Relaxed point defects in BaSr2Sc2CuLiTe2O5 (I-4m2)

Each is one defect in a periodic cell, named by the atoms that it adds and removes. Nearby atoms may have rearranged, and its site needn't be the most stable one. Unless it was free, the lattice is the bulk crystal's, which may come from another functional.

Sr in place of one O atom (Ba9Cu9Li9O44Sc18Sr19Te18, charge +1, atomic moments summing to 0.7 μB), loosely relaxed in r2SCAN:
126
Lattice="12.5737 0 0 0 12.5737 0 6.2868 6.2868 14.1469" pbc="T T T"
Ba 6.117 2.1 0.011
Ba 2.145 6.323 0.005
O 4.209 8.382 -0.001
O 12.58 8.38 0.046
Ba 2.141 10.444 0.004
O 0.188 4.335 0.138
O 0.188 12.452 0.14
Sr 11.945 2.12 0.71
Sc 8.405 4.203 1.936
Sc 8.396 12.553 1.941
Sc 4.242 4.243 2.031
Sc 4.241 8.382 2.001
Sc 8.426 8.381 1.98
Sc 4.242 12.52 2.031
O 8.357 2.092 2.126
Sc 12.599 8.383 2.051
O 4.24 2.096 2.195
O 10.6 4.085 2.189
Sc 12.716 4.432 2.21
O 6.345 8.38 2.241
Sc 12.71 12.341 2.199
O 10.591 12.676 2.181
O 6.332 4.206 2.262
O 4.263 6.308 2.291
O 8.462 6.277 2.26
O 2.15 8.382 2.271
O 10.502 8.383 2.278
O 4.262 10.456 2.291
O 8.459 10.483 2.266
O 6.329 12.556 2.269
O 2.19 4.27 2.369
O 2.188 12.496 2.362
O 12.613 6.379 2.474
O 12.612 10.391 2.463
Sr 6.33 2.096 3.714
Sr 6.35 6.294 3.742
Sr 6.348 10.467 3.745
Sr 2.201 2.095 3.801
Sr 10.448 2.093 3.8
Sr 10.466 6.32 3.81
Sr 10.467 10.445 3.807
Sr 2.209 6.36 3.856
Sr 2.206 10.408 3.851
Te 8.39 4.191 5.428
Te 12.592 4.192 5.414
Te 8.392 12.574 5.427
Te 12.595 12.575 5.41
Te 4.253 4.199 5.453
Te 4.259 8.383 5.489
Te 8.392 8.384 5.458
Te 12.586 8.383 5.503
Te 4.252 12.568 5.452
Li 14.69 4.189 7.05
Li 14.69 12.576 7.048
Cu 12.573 14.669 7.049
Li 6.32 4.202 7.096
Li 10.491 4.197 7.053
Cu 4.211 6.28 7.108
Cu 8.37 6.286 7.076
Cu 12.559 6.265 7.087
Li 6.33 8.383 7.116
Li 10.473 8.384 7.105
Li 14.698 8.382 7.107
Cu 4.211 10.487 7.105
Cu 8.37 10.484 7.078
Cu 12.559 10.501 7.086
Li 6.32 12.567 7.096
Li 10.495 12.571 7.052
Cu 4.216 14.671 7.073
Cu 8.37 14.67 7.054
Te 6.293 6.298 8.746
Te 10.434 6.271 8.714
Te 14.668 6.264 8.706
Te 6.292 10.471 8.745
Te 10.436 10.497 8.713
Te 14.669 10.503 8.704
Te 6.297 14.672 8.714
Te 10.45 14.671 8.679
Te 14.678 14.668 8.676
Sr 12.483 8.385 10.305
Sr 12.525 12.627 10.326
Sr 12.524 16.711 10.323
Sr 16.765 8.385 10.357
Sr 8.339 12.578 10.422
Sr 16.788 12.578 10.393
Sr 8.338 16.765 10.425
Sr 16.79 16.761 10.394
Sr 8.352 8.385 10.454
O 14.495 8.388 11.634
O 12.507 6.234 11.762
O 12.508 10.536 11.77
O 14.647 12.609 11.808
O 14.647 16.725 11.803
O 8.364 6.297 11.897
O 16.722 6.3 11.895
O 8.365 10.474 11.893
O 16.723 10.466 11.901
O 6.26 12.573 11.943
O 10.437 12.592 11.888
O 8.361 14.672 11.907
O 12.554 14.67 11.864
O 16.764 14.67 11.879
O 10.437 16.748 11.888
Sc 14.555 6.18 11.967
O 10.469 8.384 11.959
Sc 14.559 10.58 11.977
O 6.26 16.77 11.952
Sc 10.467 6.237 12.108
Sc 10.465 10.529 12.11
Sc 10.466 14.67 12.141
Sc 14.667 14.669 12.107
O 6.275 8.387 12.189
Sc 6.273 14.67 12.191
Sc 6.273 6.28 12.267
Sc 6.277 10.494 12.263
Ba 15.782 8.356 13.662
Ba 8.708 8.374 14.1
O 10.507 10.501 14.145
O 14.515 10.608 14.066
Ba 16.745 12.549 14.132
Ba 12.582 12.597 14.125
O 14.695 14.67 14.122
Ba 12.579 16.737 14.125
Ba 16.742 16.783 14.131
O 14.504 18.712 14.069
O 10.509 18.837 14.144

Sr in place of one O atom (Ba9Cu9Li9O44Sc18Sr19Te18, charge -1, atomic moments summing to 0.6 μB), loosely relaxed in r2SCAN:
126
Lattice="12.5737 0 0 0 12.5737 0 6.2868 6.2868 14.1469" pbc="T T T"
Ba 6.105 2.095 0.016
Ba 10.46 6.234 0.009
Ba 6.309 6.287 0.024
O 8.405 8.384 0.024
Ba 6.31 10.48 0.024
Ba 10.461 10.534 0.009
O 8.237 4.373 0.1
O 8.236 12.396 0.098
Ba 9.514 2.099 0.66
Sc 12.499 4.13 1.851
Sc 12.549 8.383 1.933
Sc 12.5 12.636 1.853
Sc 4.141 4.21 2.004
Sc 4.156 8.383 1.987
Sc 8.374 8.384 2.036
Sc 4.142 12.555 2.004
O 4.171 2.096 2.237
O 2.05 4.178 2.197
Sc 8.259 4.262 2.209
O 12.537 6.272 2.167
O 2.058 8.382 2.225
O 10.473 8.383 2.239
O 12.536 10.497 2.167
Sc 8.26 12.508 2.21
O 2.05 12.588 2.199
O 12.534 2.097 2.32
O 6.194 4.225 2.345
O 10.434 4.202 2.3
O 4.131 6.298 2.269
O 6.248 8.383 2.257
O 4.131 10.469 2.27
O 6.194 12.539 2.343
O 10.434 12.565 2.301
O 8.347 6.333 2.377
O 8.349 10.434 2.375
O 8.214 2.093 2.721
Sr 2.04 2.095 3.685
Sr 2.022 6.268 3.675
Sr 10.498 6.285 3.728
Sr 2.022 10.498 3.675
Sr 10.498 10.483 3.729
Sr 6.218 6.329 3.786
Sr 6.22 10.439 3.785
Sr 6.155 2.097 3.865
Sr 10.486 2.097 3.892
Te 4.131 4.212 5.434
Te 12.577 4.199 5.424
Te 4.148 8.384 5.446
Te 12.571 8.384 5.395
Te 4.135 12.555 5.435
Te 12.579 12.568 5.425
Te 8.378 4.233 5.472
Te 8.402 8.386 5.454
Te 8.377 12.534 5.473
Li 6.258 4.209 7.046
Cu 12.588 6.286 7.028
Li 14.623 8.383 7.048
Cu 12.59 10.479 7.03
Li 6.26 12.558 7.048
Cu 4.189 14.669 7.045
Cu 8.417 14.669 7.043
Cu 12.62 14.668 7.025
Li 10.502 4.219 7.068
Li 14.642 4.182 7.066
Cu 4.197 6.29 7.082
Cu 8.42 6.302 7.097
Li 6.298 8.381 7.051
Li 10.509 8.386 7.065
Cu 4.204 10.481 7.084
Cu 8.425 10.467 7.099
Li 10.503 12.547 7.067
Li 14.645 12.584 7.065
Te 6.307 14.671 8.646
Te 6.312 6.283 8.685
Te 10.556 6.297 8.703
Te 14.657 6.275 8.675
Te 6.321 10.48 8.685
Te 10.558 10.473 8.705
Te 14.661 10.493 8.674
Te 10.552 14.67 8.664
Te 14.687 14.67 8.692
Sr 16.733 8.383 10.112
Sr 8.483 8.384 10.324
Sr 8.496 12.634 10.31
Sr 8.496 16.708 10.309
Sr 12.662 12.572 10.436
Sr 16.78 12.586 10.362
Sr 12.659 16.77 10.434
Sr 16.78 16.756 10.362
Sr 12.65 8.383 10.462
O 8.508 6.226 11.732
O 8.509 10.546 11.731
O 6.373 12.645 11.744
O 6.374 16.698 11.744
O 16.867 6.288 11.768
O 16.867 10.483 11.764
O 8.457 14.672 11.825
O 16.807 14.672 11.843
Sc 6.442 6.136 11.92
O 12.646 6.299 11.876
O 10.541 8.384 11.94
O 12.647 10.47 11.878
Sc 6.443 10.633 11.919
O 10.569 12.59 11.868
O 14.748 12.581 11.898
O 12.637 14.672 11.887
O 10.567 16.751 11.867
O 14.747 16.761 11.897
O 14.764 8.384 11.996
Sc 10.545 6.256 12.11
Sc 10.546 10.512 12.11
Sc 6.322 14.671 12.085
Sc 10.533 14.671 12.144
Sc 14.755 6.292 12.238
Sc 14.756 10.476 12.238
Sc 14.724 14.671 12.168
Sr 17.786 8.387 13.005
O 6.417 6.279 13.979
O 6.421 10.49 13.976
Ba 8.504 8.384 14.089
O 10.5 10.5 14.132
Ba 8.38 12.569 14.115
O 6.313 14.672 14.087
O 10.467 14.672 14.138
Ba 8.38 16.77 14.114
O 10.5 18.841 14.132

Sr in place of one Te atom (Ba9Cu9Li9O45Sc18Sr19Te17, charge +2), relaxed in r2SCAN:
126
Lattice="12.5737 0 0 0 12.5737 0 6.2868 6.2868 14.1469" pbc="T T T"
Ba 2.131 6.287 0.076
Sc 8.381 4.207 1.947
Sc 4.205 4.179 1.995
Sc 12.597 4.191 1.972
Sc 4.204 8.394 1.999
Sc 8.384 8.368 1.952
Sc 12.597 8.378 1.978
Sc 4.199 12.572 1.987
Sc 8.397 12.571 1.952
Sc 12.582 12.573 1.974
O 8.387 2.101 2.206
O 2.105 4.193 2.238
O 6.299 4.192 2.216
O 10.491 4.217 2.196
O 4.192 6.286 2.244
O 8.387 6.287 2.223
O 2.105 8.377 2.238
O 6.299 8.383 2.217
O 10.493 8.356 2.204
O 8.393 10.473 2.216
O 2.096 12.572 2.241
O 6.306 12.571 2.22
O 10.49 12.571 2.248
O 4.2 2.092 2.251
O 12.582 2.099 2.254
O 12.605 6.283 2.28
O 4.199 10.481 2.255
O 12.582 10.472 2.253
Sr 10.465 2.169 3.572
Sr 10.478 10.405 3.599
Sr 2.088 2.082 3.718
Sr 6.295 2.105 3.681
Sr 2.122 6.285 3.743
Sr 6.282 6.288 3.695
Sr 10.497 6.287 3.689
Sr 2.079 10.489 3.731
Sr 6.297 10.466 3.686
Te 8.466 12.574 5.33
Te 4.226 4.182 5.406
Te 8.398 4.244 5.352
Te 12.571 4.156 5.443
Te 8.401 8.325 5.355
Te 4.226 8.387 5.409
Te 12.583 8.379 5.438
Te 4.171 12.571 5.356
Sr 11.521 12.627 6.416
Cu 8.421 10.357 6.886
Li 6.194 12.573 6.928
Cu 8.409 14.787 6.887
Li 6.321 4.206 7.036
Li 10.436 4.241 7.039
Li 14.754 4.223 7.045
Cu 4.226 6.285 7.042
Li 10.455 8.34 7.038
Li 14.749 8.345 7.048
Li 6.323 8.367 7.036
Cu 4.263 10.486 7.017
Li 14.757 12.546 7.027
Cu 4.258 14.655 7.01
Cu 8.401 6.288 7.07
Cu 12.594 6.272 7.087
Cu 12.698 10.106 7.303
Cu 12.663 15.135 7.41
Li 8.622 12.569 7.924
Te 6.4 10.532 8.624
Te 10.459 10.51 8.649
Te 6.393 14.614 8.624
Te 6.314 6.286 8.683
Te 10.491 6.287 8.702
Te 14.7 6.282 8.689
Te 14.763 10.48 8.695
Te 14.759 14.645 8.688
Te 10.426 14.66 8.684
Sr 8.403 8.375 10.41
Sr 12.6 8.37 10.402
Sr 16.807 8.372 10.377
Sr 12.606 12.571 10.43
Sr 16.815 12.569 10.409
Sr 8.398 16.778 10.418
Sr 12.6 16.781 10.416
Sr 16.805 16.774 10.38
Sr 8.397 12.571 10.655
O 16.792 6.289 11.85
O 12.595 10.474 11.831
O 16.797 10.469 11.841
O 12.594 14.672 11.833
O 16.797 14.674 11.838
O 8.403 6.289 11.865
O 12.596 6.288 11.864
O 6.306 8.384 11.868
O 10.505 8.383 11.874
O 14.701 8.382 11.865
O 8.407 10.46 11.899
O 6.298 12.572 11.912
O 10.516 12.573 11.916
O 14.699 12.573 11.854
O 8.405 14.684 11.903
O 6.304 16.761 11.87
O 10.504 16.764 11.879
O 14.702 16.763 11.865
Sc 6.31 6.287 12.124
Sc 10.497 6.287 12.133
Sc 14.696 6.286 12.106
Sc 14.694 10.476 12.106
Sc 14.695 14.669 12.11
Sc 6.304 10.463 12.153
Sc 10.512 10.46 12.157
Sc 6.302 14.682 12.156
Sc 10.51 14.687 12.161
O 6.294 6.286 14.12
O 10.488 6.287 14.13
O 14.701 6.283 14.108
Ba 8.407 8.373 14.141
Ba 12.597 8.371 14.125
Ba 16.772 8.379 14.084
O 6.305 10.471 14.134
O 10.506 10.465 14.142
O 14.68 10.485 14.101
Ba 12.581 12.575 14.134
Ba 16.776 12.573 14.116
O 6.301 14.671 14.138
O 10.505 14.682 14.145
O 14.684 14.663 14.105
Ba 8.405 16.772 14.145
Ba 12.595 16.773 14.127
Ba 16.776 16.768 14.088

Sr in place of one Te atom (Ba9Cu9Li9O45Sc18Sr19Te17, charge +4), relaxed in r2SCAN:
126
Lattice="12.5737 0 0 0 12.5737 0 6.2868 6.2868 14.1469" pbc="T T T"
Ba 2.105 6.287 0.04
Ba 6.289 6.286 0.004
Ba 10.476 6.287 0.01
Sc 12.578 12.573 1.919
Sc 4.208 4.195 1.961
Sc 8.374 4.198 1.952
Sc 12.578 4.184 1.971
Sc 4.208 8.378 1.96
Sc 8.373 8.375 1.952
Sc 12.579 8.389 1.971
Sc 4.192 12.574 1.971
Sc 8.394 12.574 1.962
O 4.201 2.096 2.223
O 8.381 2.097 2.217
O 2.098 4.199 2.213
O 6.291 4.191 2.197
O 10.484 4.208 2.203
O 4.199 6.287 2.217
O 8.382 6.287 2.211
O 12.58 6.287 2.249
O 2.098 8.373 2.214
O 6.291 8.382 2.196
O 10.484 8.366 2.202
O 4.203 10.478 2.224
O 8.381 10.477 2.217
O 6.295 12.573 2.233
O 2.074 12.573 2.308
O 10.508 12.572 2.295
O 12.582 2.072 2.355
O 12.58 10.501 2.353
Sr 2.155 2.162 3.634
Sr 10.431 2.171 3.605
Sr 2.155 10.414 3.631
Sr 10.43 10.403 3.606
Sr 6.296 2.109 3.676
Sr 2.123 6.288 3.684
Sr 6.289 6.287 3.686
Sr 10.46 6.289 3.677
Sr 6.297 10.465 3.676
Te 8.359 4.236 5.348
Te 8.36 8.336 5.348
Te 4.08 12.572 5.318
Te 8.608 12.574 5.343
Te 4.225 4.229 5.363
Te 12.569 4.186 5.375
Te 4.226 8.348 5.361
Te 12.57 8.398 5.369
Cu 4.28 10.393 6.924
Cu 8.31 10.376 6.891
Li 6.288 12.574 6.877
Sr 12.372 12.565 6.861
Cu 4.278 14.754 6.922
Cu 8.312 14.77 6.894
Li 6.294 4.221 7.036
Li 10.374 4.277 6.992
Li 14.768 4.276 6.99
Li 10.372 8.297 6.991
Li 14.769 8.3 6.988
Li 6.295 8.353 7.037
Cu 4.217 6.287 7.054
Cu 8.361 6.286 7.054
Cu 12.573 6.303 7.139
Cu 12.559 9.679 7.483
Cu 12.561 15.454 7.471
Li 15.788 12.572 7.645
Li 9.067 12.572 7.803
Te 6.309 10.536 8.603
Te 10.453 10.491 8.642
Te 14.658 10.49 8.621
Te 6.307 14.614 8.602
Te 10.454 14.651 8.638
Te 14.66 14.651 8.619
Te 6.289 6.286 8.68
Te 10.465 6.287 8.687
Te 14.683 6.29 8.685
Sr 8.367 8.375 10.388
Sr 16.781 8.376 10.371
Sr 8.368 16.772 10.384
Sr 16.781 16.773 10.372
Sr 12.574 8.35 10.463
Sr 12.577 12.571 10.547
Sr 16.816 12.573 10.529
Sr 12.575 16.797 10.46
Sr 8.331 12.573 10.59
O 8.38 6.286 11.843
O 16.77 6.289 11.839
O 6.282 8.382 11.849
O 16.773 10.463 11.838
O 16.773 14.684 11.839
O 6.285 16.764 11.849
O 12.575 6.286 11.888
O 10.468 8.381 11.869
O 14.683 8.384 11.861
O 8.376 10.463 11.865
O 12.575 10.468 11.854
O 6.282 12.573 11.946
O 10.468 12.573 11.879
O 14.684 12.573 11.86
O 8.376 14.684 11.863
O 12.576 14.678 11.852
O 10.469 16.764 11.866
O 14.684 16.763 11.862
Sc 6.288 6.287 12.097
Sc 10.465 6.286 12.128
Sc 14.686 6.287 12.121
Sc 10.478 10.464 12.139
Sc 14.675 10.469 12.131
Sc 10.479 14.682 12.139
Sc 14.675 14.679 12.131
Sc 6.284 10.447 12.159
Sc 6.284 14.7 12.159
O 6.29 6.287 14.102
O 10.446 6.286 14.127
O 14.708 6.287 14.12
Ba 8.408 8.384 14.084
Ba 12.578 8.372 14.136
Ba 16.743 8.383 14.082
O 6.286 10.419 14.139
O 10.476 10.472 14.119
O 14.68 10.475 14.11
O 6.287 14.726 14.14
O 10.476 14.673 14.118
O 14.68 14.671 14.111
Ba 8.408 16.762 14.085
Ba 12.578 16.775 14.133
Ba 16.745 16.763 14.077

Sr in place of one Te atom (Ba9Cu9Li9O45Sc18Sr19Te17, charge -2, atomic moments summing to 0.8 μB), relaxed in r2SCAN:
126
Lattice="12.5737 0 0 0 12.5737 0 6.2868 6.2868 14.1469" pbc="T T T"
Ba 2.065 2.08 0.049
Ba 10.511 2.086 0.012
O 4.188 4.177 0.014
Ba 2.096 6.294 0.007
Ba 6.269 6.267 0.002
O 4.203 8.388 0.001
Sc 8.343 8.341 1.946
Sc 8.35 12.604 1.914
Sc 4.173 4.168 2.02
Sc 8.391 4.178 1.989
Sc 12.586 4.199 2
Sc 4.198 8.375 1.988
Sc 12.584 8.38 1.974
O 10.41 12.548 1.994
Sc 4.216 12.598 1.975
Sc 12.562 12.56 2.048
O 10.451 8.345 2.138
O 2.136 12.561 2.108
O 12.576 2.108 2.152
O 2.098 4.187 2.232
O 6.287 4.182 2.247
O 10.477 4.201 2.207
O 12.583 6.298 2.165
O 2.108 8.383 2.199
O 6.28 8.351 2.249
O 4.239 10.481 2.226
O 8.305 10.468 2.153
O 12.57 10.455 2.199
O 4.193 2.093 2.28
O 8.382 2.095 2.251
O 4.195 6.28 2.259
O 8.362 6.272 2.252
O 6.292 12.594 2.291
Sr 10.341 10.416 3.421
Sr 2.178 10.511 3.648
Sr 6.304 2.093 3.738
Sr 10.551 2.075 3.703
Sr 2.084 6.289 3.71
Sr 6.277 6.266 3.733
Sr 10.493 6.28 3.689
Sr 6.295 10.491 3.715
Sr 2.009 1.996 3.795
Te 12.582 4.254 5.301
Te 12.553 8.415 5.267
Te 4.172 4.173 5.427
Te 8.412 4.174 5.428
Te 4.184 8.395 5.419
Te 8.396 8.376 5.386
Te 4.254 12.586 5.434
Sr 12.064 11.62 5.524
Te 8.61 12.56 5.453
Li 10.587 4.099 7.035
Li 14.585 4.131 7.045
Li 6.29 4.182 7.047
Cu 4.181 6.282 7.033
Cu 8.403 6.277 7.043
Cu 12.58 6.318 6.967
Li 6.299 8.395 7.04
Li 10.518 8.411 7.025
Li 14.59 8.515 7.021
Cu 8.462 10.449 7.032
Li 6.392 12.588 7.03
Cu 4.235 10.503 7.055
Li 14.693 12.56 7.063
Cu 4.189 14.665 7.106
Cu 8.408 14.697 7.106
Cu 12.541 13.781 7.483
Li 10.325 12.689 7.552
Cu 12.647 11.432 8.074
Te 10.499 6.294 8.647
Te 14.655 6.32 8.637
Te 6.29 6.297 8.674
Te 6.333 10.492 8.682
Te 6.304 14.668 8.706
Te 10.404 10.399 8.826
Te 14.708 14.697 8.781
Te 14.832 10.446 8.852
Te 10.401 14.795 8.907
Sr 8.375 8.373 10.433
Sr 12.585 8.421 10.385
Sr 16.791 8.378 10.421
Sr 16.779 12.591 10.418
Sr 8.363 16.805 10.422
Sr 12.584 16.778 10.391
Sr 16.762 16.783 10.373
Sr 8.378 12.592 10.46
Sr 12.564 12.648 10.545
O 12.569 6.306 11.789
O 8.393 6.3 11.88
O 16.756 6.294 11.869
O 6.288 8.391 11.892
O 10.486 8.393 11.896
O 14.67 8.393 11.886
O 8.38 10.484 11.901
O 12.573 10.484 11.926
O 16.787 10.483 11.922
O 6.289 12.585 11.899
O 14.687 12.587 11.938
O 8.367 14.698 11.93
O 12.57 14.724 11.922
O 16.771 14.696 11.893
O 6.272 16.777 11.87
O 10.472 16.796 11.932
O 14.679 16.786 11.897
O 10.459 12.587 11.966
Sc 6.29 6.296 12.135
Sc 10.496 6.308 12.131
Sc 14.647 6.311 12.097
Sc 14.691 10.485 12.13
Sc 6.286 14.684 12.138
Sc 10.456 14.704 12.144
Sc 14.681 14.686 12.12
Sc 6.294 10.486 12.154
Sc 10.464 10.477 12.157
O 6.289 6.272 14.096
O 10.561 6.32 14.124
O 14.547 6.324 14.08
Ba 12.569 8.426 14.109
O 6.305 10.491 14.137
O 14.666 10.47 14.141
Ba 16.776 12.576 14.129
O 6.288 14.695 14.121
O 14.636 14.651 14.115
Ba 8.368 16.793 14.144
Ba 12.568 16.752 14.111
Ba 16.778 16.8 14.053

Sr in place of one Te atom (Ba9Cu9Li9O45Sc18Sr19Te17, charge -4), relaxed in r2SCAN:
126
Lattice="12.5737 0 0 0 12.5737 0 6.2868 6.2868 14.1469" pbc="T T T"
Ba 10.522 2.087 0.025
O 0.084 4.181 0
O 4.198 4.173 0.023
O 8.361 4.182 0.01
O 4.219 8.39 0.003
Ba 2.069 10.49 0.01
Ba 2.067 2.069 0.063
Sc 8.336 8.332 1.939
Sc 12.587 8.342 1.93
Sc 8.359 12.58 1.944
Sc 4.177 4.161 2.034
Sc 8.384 4.164 1.998
Sc 12.6 4.183 2.008
O 10.448 8.281 2.039
Sc 4.189 8.386 1.997
O 12.572 10.416 1.982
Sc 12.559 12.537 2.028
Sc 4.207 12.587 1.988
O 10.428 12.561 2.029
O 12.6 6.263 2.135
O 8.293 10.448 2.087
O 2.128 12.562 2.139
O 12.582 2.097 2.17
O 10.48 4.18 2.203
O 2.106 8.368 2.194
O 4.215 10.483 2.236
O 4.192 2.083 2.301
O 8.376 2.085 2.259
O 2.109 4.176 2.264
O 6.282 4.163 2.277
O 4.187 6.277 2.276
O 8.342 6.252 2.263
O 6.267 8.35 2.269
O 6.282 12.581 2.287
Sr 10.39 10.355 3.328
Sr 10.566 2.042 3.727
Sr 2.081 6.296 3.732
Sr 6.267 6.27 3.746
Sr 10.474 6.255 3.674
Sr 2.075 10.529 3.693
Sr 6.291 10.475 3.719
Sr 1.99 1.984 3.823
Sr 6.301 2.075 3.758
Te 12.48 8.404 5.142
Te 12.577 4.262 5.305
Te 8.545 12.501 5.338
Te 8.403 8.37 5.377
Te 8.412 4.137 5.463
Te 4.171 4.174 5.452
Te 4.119 8.435 5.472
Te 4.233 12.573 5.481
Sr 11.682 11.589 5.58
Cu 12.601 6.375 6.887
Li 10.596 4.08 7.045
Cu 4.192 6.297 7.034
Cu 8.41 6.272 7.036
Li 6.297 8.424 7.035
Li 10.555 8.462 7.019
Li 14.347 8.89 7
Cu 8.486 10.426 7.039
Li 14.614 12.488 7.023
Li 14.567 4.149 7.062
Li 6.289 4.188 7.071
Cu 4.255 10.518 7.139
Li 6.451 12.655 7.074
Cu 4.163 14.66 7.133
Cu 8.373 14.683 7.24
Cu 12.483 13.644 7.359
Li 10.11 12.76 7.564
Cu 12.814 11.137 7.882
Te 10.524 6.321 8.632
Te 14.644 6.397 8.598
Te 6.3 6.316 8.676
Te 6.374 10.523 8.699
Te 10.441 10.451 8.805
Te 6.256 14.723 8.787
Te 14.686 14.686 8.778
Te 10.444 14.827 8.945
Te 14.951 10.493 9.046
Sr 8.409 8.392 10.417
Sr 12.606 8.438 10.385
Sr 16.826 8.376 10.434
Sr 8.395 12.615 10.442
Sr 12.583 12.616 10.43
Sr 16.806 12.628 10.436
Sr 8.389 16.818 10.429
Sr 12.608 16.806 10.394
Sr 16.741 16.803 10.375
O 12.584 6.325 11.815
O 8.415 6.313 11.87
O 16.769 6.298 11.861
O 6.321 8.4 11.867
O 10.502 8.402 11.889
O 14.69 8.393 11.917
O 8.407 10.496 11.898
O 12.587 10.492 11.933
O 6.308 12.583 11.885
O 8.388 14.711 11.929
O 12.582 14.712 11.901
O 16.774 14.714 11.939
O 6.291 16.79 11.898
O 10.498 16.813 11.949
O 14.681 16.796 11.901
O 16.826 10.482 12.033
O 10.485 12.59 11.959
O 14.698 12.592 11.955
Sc 6.311 6.308 12.123
Sc 10.51 6.316 12.145
Sc 14.66 6.321 12.113
Sc 14.717 10.488 12.13
Sc 6.307 14.686 12.111
Sc 10.485 14.708 12.128
Sc 14.671 14.68 12.108
Sc 6.322 10.486 12.166
Sc 10.484 10.486 12.159
Ba 16.804 16.773 14.031
O 6.302 6.324 14.073
O 10.558 6.341 14.136
O 14.576 6.318 14.092
Ba 12.591 8.419 14.115
Ba 8.393 12.578 14.142
Ba 12.571 12.555 14.119
Ba 16.782 12.573 14.118
O 6.319 14.611 14.08
O 14.597 14.641 14.103
Ba 12.589 16.756 14.114

Sr in place of one Te atom (Ba9Cu9Li9O45Sc18Sr19Te17, charge +3, atomic moments summing to 0.2 μB), relaxed in r2SCAN:
126
Lattice="12.5737 0 0 0 12.5737 0 6.2868 6.2868 14.1469" pbc="T T T"
Ba 2.131 6.287 0.077
Sc 8.385 4.208 1.943
Sc 8.386 8.366 1.945
Sc 8.402 12.573 1.947
Sc 4.213 4.183 1.986
Sc 12.597 4.192 1.967
Sc 4.212 8.389 1.988
Sc 12.596 8.38 1.969
Sc 4.205 12.573 1.981
Sc 12.587 12.573 1.952
O 4.206 2.093 2.244
O 8.394 2.1 2.204
O 2.109 4.194 2.231
O 6.303 4.191 2.207
O 10.495 4.214 2.195
O 4.196 6.286 2.234
O 8.391 6.287 2.214
O 2.108 8.376 2.232
O 6.303 8.382 2.207
O 10.496 8.358 2.199
O 4.206 10.48 2.245
O 8.395 10.473 2.208
O 6.312 12.573 2.221
O 12.588 2.094 2.275
O 12.608 6.285 2.277
O 12.588 10.478 2.276
O 2.096 12.574 2.257
O 10.501 12.573 2.264
Sr 10.461 2.17 3.571
Sr 10.464 10.403 3.576
Sr 2.115 2.107 3.68
Sr 6.306 2.11 3.672
Sr 2.131 6.285 3.728
Sr 6.286 6.286 3.686
Sr 10.491 6.286 3.675
Sr 2.113 10.466 3.681
Sr 6.306 10.463 3.673
Te 8.39 4.247 5.34
Te 8.393 8.326 5.341
Te 4.168 12.572 5.327
Te 8.539 12.575 5.34
Te 12.571 4.149 5.43
Te 4.232 4.186 5.394
Te 4.231 8.381 5.396
Te 12.576 8.414 5.432
Sr 11.58 12.593 6.554
Cu 8.409 10.356 6.871
Li 6.19 12.575 6.909
Cu 8.404 14.793 6.875
Li 6.322 4.212 7.033
Li 14.767 4.24 7.027
Li 10.409 4.259 7.026
Cu 4.229 6.284 7.04
Li 10.416 8.317 7.027
Li 14.768 8.329 7.03
Li 6.324 8.362 7.033
Cu 4.266 10.472 6.996
Cu 4.262 14.673 6.995
Cu 8.389 6.288 7.064
Cu 12.59 6.278 7.12
Li 14.924 12.567 7.103
Cu 12.622 9.906 7.458
Cu 12.611 15.267 7.48
Li 8.564 12.573 7.934
Te 6.391 10.537 8.612
Te 6.385 14.612 8.612
Te 6.31 6.287 8.684
Te 10.483 6.288 8.706
Te 14.702 6.285 8.691
Te 10.427 10.504 8.667
Te 14.733 10.494 8.663
Te 14.726 14.647 8.661
Te 10.418 14.65 8.677
Sr 8.392 8.369 10.416
Sr 12.596 8.356 10.439
Sr 16.806 8.373 10.376
Sr 16.817 12.574 10.421
Sr 8.39 16.779 10.418
Sr 12.595 16.792 10.444
Sr 16.805 16.773 10.376
Sr 12.6 12.574 10.468
Sr 8.388 12.575 10.67
O 16.791 6.287 11.843
O 12.594 10.473 11.834
O 16.793 10.472 11.828
O 12.594 14.675 11.839
O 16.793 14.676 11.829
O 8.4 6.287 11.867
O 12.596 6.287 11.88
O 6.3 8.384 11.865
O 10.498 8.382 11.878
O 14.703 8.383 11.86
O 8.403 10.459 11.899
O 6.291 12.573 11.918
O 10.512 12.573 11.917
O 14.699 12.573 11.85
O 8.402 14.688 11.904
O 6.299 16.762 11.867
O 10.498 16.766 11.883
O 14.703 16.763 11.861
Sc 6.306 6.287 12.121
Sc 10.492 6.287 12.139
Sc 14.7 6.287 12.11
Sc 14.693 10.476 12.111
Sc 14.694 14.671 12.113
Sc 6.3 10.462 12.153
Sc 10.509 10.459 12.159
Sc 6.299 14.685 12.155
Sc 10.508 14.688 12.161
O 6.294 6.286 14.117
O 10.481 6.288 14.133
O 14.715 6.285 14.108
Ba 8.412 8.379 14.12
Ba 12.597 8.372 14.13
Ba 16.769 8.382 14.072
O 6.3 10.463 14.134
O 10.505 10.464 14.139
O 14.688 10.483 14.099
Ba 12.582 12.574 14.143
Ba 16.776 12.573 14.12
O 6.298 14.682 14.136
O 10.504 14.681 14.141
O 14.689 14.664 14.101
Ba 8.411 16.768 14.124
Ba 12.596 16.774 14.133
Ba 16.77 16.765 14.076
